Relaxed crystal structures

BiMnSe2I (C2/m), relaxed in r2SCAN:
{"group": "C2/m", "cell": {"a": 13.497, "b": 4.12, "c": 10.143, "beta": 88.23}, "sites": [["Bi", "4i", 0.2087, 0.5, 0.6884], ["Mn", "2a", 0, 0, 0], ["Mn", "2c", 0, 0, 0.5], ["Se", "4i", 0.0704, 0, 0.7426], ["Se", "4i", 0.1355, 0.5, 0.4428], ["I", "4i", 0.1352, 0.5, 0.0693]]}

Bi2CoMnO6 (C2/c), relaxed in r2SCAN:
{"group": "C2/c", "cell": {"a": 9.481, "b": 5.437, "c": 9.607, "beta": 107.72}, "sites": [["Bi", "8f", 0.1321, 0.2182, 0.1257], ["Co", "4e", 0, 0.2466, 0.75], ["Mn", "4d", 0.25, 0.25, 0.5], ["O", "8f", 0.0918, 0.1918, 0.5814], ["O", "8f", 0.16, 0.5357, 0.3868], ["O", "8f", 0.3482, 0.5399, 0.1578]]}

BiMnS2Cl (Pnma), relaxed in r2SCAN:
{"group": "Pnma", "cell": {"a": 9.141, "b": 3.89, "c": 13.511}, "sites": [["Bi", "4c", 0.4764, 0.75, 0.1458], ["Mn", "4c", 0.1713, 0.25, 0.0405], ["Cl", "4c", 0.9965, 0.75, 0.1053], ["S", "4c", 0.3338, 0.75, 0.9795], ["S", "4c", 0.2976, 0.25, 0.2034]]}

Tl3Bi2Mn2Br13 (P1), relaxed in r2SCAN:
{"group": "P1", "cell": {"a": 7.092, "b": 9.956, "c": 10.689, "alpha": 98.45, "beta": 93.14, "gamma": 71.27}, "sites": [["Tl", "1a", 0.025, 0.015, 0.51], ["Tl", "1a", 0.5427, 0.1537, 0.7149], ["Tl", "1a", 0.7599, 0.6634, 0.2066], ["Mn", "1a", 0.2115, 0.7422, 0.8209], ["Mn", "1a", 1.1024, 0.0614, 0.0909], ["Bi", "1a", 0.7853, 0.5461, 0.6938], ["Bi", "1a", 0.5173, 0.2652, 0.2268], ["Br", "1a", 0.357, 0.8067, 0.0479], ["Br", "1a", 0.9571, -0.0006, 0.8591], ["Br", "1a", 1.0485, 0.6684, 0.5933], ["Br", "1a", 0.2634, 0.1231, 0.3237], ["Br", "1a", 0.4876, 0.4832, 0.8257], ["Br", "1a", 0.8257, 0.3239, 0.1065], ["Br", "1a", 0.9358, 0.6378, -0.0789], ["Br", "1a", 0.356, 0.1768, -0.0059], ["Br", "1a", 0.4578, 0.8221, 0.6845], ["Br", "1a", 0.8489, -0.0255, 0.2145], ["Br", "1a", 1.0725, 0.2824, 0.7055], ["Br", "1a", 0.2681, 0.5382, 0.2387], ["Br", "1a", 0.6642, 0.3343, 0.4796]]}

Tl3Bi2Mn2Cl13 (P1), relaxed in r2SCAN:
{"group": "P1", "cell": {"a": 6.759, "b": 9.508, "c": 10.206, "alpha": 99.08, "beta": 93.12, "gamma": 71.57}, "sites": [["Tl", "1a", 0.025, 0.015, 0.51], ["Tl", "1a", 0.5288, 0.1617, 0.7273], ["Tl", "1a", 0.7463, 0.6775, 0.2001], ["Mn", "1a", 0.202, 0.7519, 0.8254], ["Mn", "1a", 0.0844, 0.0746, 0.0907], ["Bi", "1a", 0.7755, 0.5525, 0.6916], ["Bi", "1a", 0.5015, 0.28, 0.231], ["Cl", "1a", 0.3382, 0.823, 0.05], ["Cl", "1a", 0.951, 1.0065, 0.8609], ["Cl", "1a", 0.0435, 0.6759, 0.6003], ["Cl", "1a", 0.2413, 0.1408, 0.3216], ["Cl", "1a", 0.4796, 0.4991, 0.828], ["Cl", "1a", 0.8085, 0.3319, 0.1067], ["Cl", "1a", 0.9251, 0.6481, 0.9175], ["Cl", "1a", 0.3357, 0.1914, 1], ["Cl", "1a", 0.4482, 0.829, 0.6909], ["Cl", "1a", 0.8328, 0.9921, 0.2138], ["Cl", "1a", 0.0525, 0.2933, 0.7096], ["Cl", "1a", 0.2647, 0.5515, 0.2427], ["Cl", "1a", 0.6537, 0.3433, 0.4818]]}

Tl3Bi2Mn2F13 (P1), relaxed in r2SCAN:
{"group": "P1", "cell": {"a": 6.036, "b": 8.13, "c": 8.221, "alpha": 107.95, "beta": 91.3, "gamma": 68.91}, "sites": [["Tl", "1a", 0.025, 0.015, 0.51], ["Tl", "1a", 0.4447, 0.2115, 0.8105], ["Tl", "1a", 0.6261, 0.7947, 0.1918], ["Mn", "1a", 0.16, 0.8055, 0.8597], ["Mn", "1a", -0.0928, 0.2066, 0.1329], ["Bi", "1a", 0.7551, 0.5698, 0.6728], ["Bi", "1a", 0.3159, 0.4174, 0.3329], ["F", "1a", 0.1694, 0.9511, 0.1158], ["F", "1a", 0.913, 0.0676, 0.8698], ["F", "1a", 0.1096, 0.6346, 0.6168], ["F", "1a", 0.0107, 0.3209, 0.3913], ["F", "1a", 0.4977, 0.6056, 0.8797], ["F", "1a", 0.61, 0.4606, 0.2029], ["F", "1a", 0.8641, 0.736, 0.9113], ["F", "1a", 0.1731, 0.3079, 0.0887], ["F", "1a", 0.3953, 0.8561, 0.7066], ["F", "1a", 0.6312, 1.131, 0.1986], ["F", "1a", -0.0103, 0.3526, 0.7507], ["F", "1a", 0.0993, 0.673, 0.2888], ["F", "1a", 0.5903, 0.3535, 0.556]]}

Bi2Mn3O8F2 (C2/m), relaxed in r2SCAN:
{"group": "C2/m", "cell": {"a": 14.23, "b": 5.852, "c": 4.821, "beta": 107.06}, "sites": [["Bi", "4i", 0.1727, 0.5, 0.6527], ["Mn", "2c", 0, 0, 0.5], ["Mn", "4g", 0, 0.25, 0], ["O", "8j", 0.0757, 0.2274, 0.3899], ["O", "4i", 0.0697, 0, 0.8954], ["O", "4i", 0.0768, 0.5, 0.9285], ["F", "4e", 0.25, 0.25, 0]]}

Tl3Bi2Mn2Cl13 (P1), relaxed in r2SCAN:
{"group": "P1", "cell": {"a": 7.014, "b": 9.6, "c": 11.364, "alpha": 102.3, "beta": 90.19, "gamma": 64.63}, "sites": [["Tl", "1a", 0.025, 0.015, 0.51], ["Tl", "1a", 0.707, 0.862, 0.8003], ["Tl", "1a", 0.3326, 0.6486, 0.0885], ["Mn", "1a", 0.8885, 0.3554, 0.8282], ["Mn", "1a", 0.1536, 0.1684, 0.0608], ["Bi", "1a", 0.3321, 0.4282, 0.6758], ["Bi", "1a", 0.7077, 0.0895, 0.2032], ["Cl", "1a", 0.4951, 0.9274, 0.0716], ["Cl", "1a", 0.9695, 0.9718, 0.9999], ["Cl", "1a", 0.1448, 0.6761, 0.5945], ["Cl", "1a", 0.0132, 0.1798, 0.2734], ["Cl", "1a", 0.713, 0.1808, 0.749], ["Cl", "1a", 0.812, 0.394, 0.0461], ["Cl", "1a", 0.0717, 0.5488, 0.8814], ["Cl", "1a", 0.2333, 0.126, 0.8367], ["Cl", "1a", 0.5419, 0.5883, 0.8098], ["Cl", "1a", 0.9041, 0.8302, 0.2767], ["Cl", "1a", 0.0157, 0.3461, 0.6124], ["Cl", "1a", 0.3393, 0.3322, 0.1373], ["Cl", "1a", 0.5525, 0.225, 0.4512]]}
